Relaxed surfaces of LaNaPb2SnSe5 (P1)

Miller indices refer to the conventional cell with roughly a = 7.5 Å, b = 7.5 Å, c = 6.1 Å, alpha = 65.9°, beta = 65.9°, gamma = 80.4°. A slab's termination, or an adsorbate's site, needn't be the most stable one. Unless it was free, the lattice is the bulk crystal's, which may come from another functional.

A (112) slab (4 La, 4 Na, 8 Pb, 20 Se and 4 Sn atoms), relaxed in r2SCAN with the first 20 atoms held:
40
Lattice="9.6945 0 0 0.0009 9.7507 0 0 0 25.057" pbc="T T F"
Sn 6.75 1.108 10.881
Se 9.628 0.048 10.969
Se 3.901 2.008 10.962
Pb 1.034 2.907 10.963
Se 7.635 3.843 10.974
La 4.784 4.87 10.983
Na 8.732 6.819 10.961
Se 5.767 7.705 10.956
Pb 2.976 8.795 10.959
Se 1.955 5.886 11.116
Sn 1.908 5.986 13.941
Na 3.889 1.946 14.022
Se 0.924 2.832 14.017
Pb 7.827 3.923 14.02
Se 4.786 4.926 14.03
Se 8.753 6.885 14.023
Pb 5.886 7.785 14.024
Se 2.793 8.72 14.035
La 9.636 9.748 14.043
Se 6.806 1.013 14.176
Na 3.85 1.97 8.04
Se 0.865 2.763 7.993
Se 4.688 4.933 8.046
Se 8.682 6.887 8.006
Se 2.728 8.717 7.994
Se 6.783 0.984 8.087
Pb 7.861 3.894 8.073
Pb 5.877 7.689 8.084
La 9.598 9.703 8.098
Sn 2.041 5.99 8.201
Sn 6.95 1.127 16.949
Pb 1.086 2.863 16.912
La 4.763 4.835 16.916
Se 1.978 5.869 16.921
Se 5.754 7.652 16.949
Pb 3.024 8.719 16.939
Se 9.609 0.067 16.966
Se 3.853 2.029 17
Se 7.612 3.891 16.97
Na 8.765 6.834 16.956

A (2-10) slab (4 La, 4 Na, 8 Pb, 20 Se and 4 Sn atoms), relaxed in r2SCAN with the first 20 atoms held:
40
Lattice="6.1214 0 0 -3.0418 15.4088 0 0 0 25.0047" pbc="T T F"
Na 6.076 0.021 10.946
Pb -0.036 6.191 10.887
Pb -0.033 12.392 10.897
Se 3.016 0.086 10.95
Se -0.034 3.132 11.032
La 3.04 3.081 11.013
Se 3.018 6.081 10.972
Se 0.12 9.308 10.95
Sn 2.946 9.385 11.03
Se 3.043 12.259 11.05
Pb 3.014 0.038 13.955
Se 3.17 3.155 14.018
Pb 3.017 6.238 13.964
Na -0.038 9.276 14.013
Se 3.024 9.342 14.017
Se 3.025 15.337 14.039
Sn -0.126 3.232 14.097
Se -0.029 6.106 14.117
La 3.048 12.337 14.08
Se -0.026 12.387 14.099
Se 0.149 0.049 8.039
Se 3.005 3.041 8.042
Na 3.01 6.199 8.033
Se -0.052 6.261 7.959
Se 3.014 9.311 8.029
Se -0.066 12.188 7.987
Sn 2.891 0.21 8.127
Pb -0.063 3.067 8.108
La -0.019 9.185 8.081
Pb 3.058 12.488 8.074
Pb 6.059 0.129 16.916
Na 2.993 3.106 16.935
Se -0.064 3.204 16.913
Pb 3.041 9.209 16.939
Sn -0.135 12.582 16.942
Se -0.05 15.401 16.947
La -0.051 6.203 17.003
Se -0.074 9.106 17.028
Se 3.189 12.419 16.987
Se 3.009 6.203 17.141

A (120) slab (4 La, 4 Na, 8 Pb, 20 Se and 4 Sn atoms), relaxed in r2SCAN with the first 20 atoms held:
40
Lattice="6.1214 0 0 3.0433 15.3369 0 0 0 25.1071" pbc="T T F"
Sn 5.996 9.285 10.902
Pb 6.081 3.017 10.977
La 3.04 6.2 11.042
Se 6.088 6.22 10.992
Se 3.17 9.206 10.979
Na 3.012 12.269 11.021
Se 6.073 12.273 10.955
Pb 6.071 15.277 11.013
Se 6.081 0.024 11.124
Se 3.035 3.17 11.11
Sn 2.938 3.14 13.983
Se 3.016 6.128 14.037
Se 3.03 0.075 14.074
La 6.104 0.055 14.124
Se 6.234 3.061 14.061
Na 6.076 6.124 14.102
Pb 3.014 9.132 14.095
Pb 6.067 12.209 14.059
Se 6.067 9.216 14.205
Se 3.021 12.362 14.192
Se 3.038 12.385 7.945
Se 6.291 15.303 7.964
Na 3.025 3.011 8.093
Se 6.091 3.039 8.055
Pb 6.076 5.871 8.084
Se 3.023 6.166 8.087
Pb 3.026 9.137 8.087
Se 6.104 9.361 8.086
La 6.121 12.361 8.104
Sn 5.994 0.005 8.197
Pb 6.074 3.043 16.984
Se 3.051 3.075 17.014
Pb 3.028 5.962 16.992
Sn 2.884 12.455 16.993
Se 9.104 15.322 17.026
Se 6.08 6.229 17.128
Se 3.023 9.246 17.058
La 6.094 9.178 17.059
Se 6.213 12.196 17.06
Na 6.052 15.335 17.088

A (1-10) slab (3 La, 3 Na, 6 Pb, 15 Se and 3 Sn atoms), relaxed in r2SCAN with the first 10 atoms held:
30
Lattice="6.1214 0 0 0.0079 9.7507 0 0 0 29.3122" pbc="T T F"
Pb 6.085 7.785 12.667
Se 3.018 7.707 12.782
La 3.04 4.872 13.765
Se 6.088 4.926 13.767
Se 3.016 2.01 14.647
Na 6.076 1.946 14.664
Pb 3.017 8.797 15.573
Se 6.093 8.72 15.76
Se 3.17 5.887 16.594
Sn 5.996 5.986 16.645
Se 6.123 2.747 7.95
Pb 2.967 2.743 8.101
Se 3.026 0.029 8.752
La 6.108 0.047 9.065
Se 6.081 6.94 9.785
Na 3.023 6.926 9.935
Pb 6.083 4.055 10.698
Se 3.033 3.88 10.834
Se 0.11 1.029 11.783
Sn 2.991 1.106 11.978
Se 6.053 2.792 17.682
Pb 3.001 2.976 17.706
Se 3.014 0.025 18.736
La 6.103 9.645 18.735
Se 6.053 6.79 19.343
Na 2.992 6.713 19.451
Pb 6.043 3.813 20.383
Se 2.999 3.82 20.503
Sn 2.835 1.197 21.321
Se 0.128 1.032 21.426
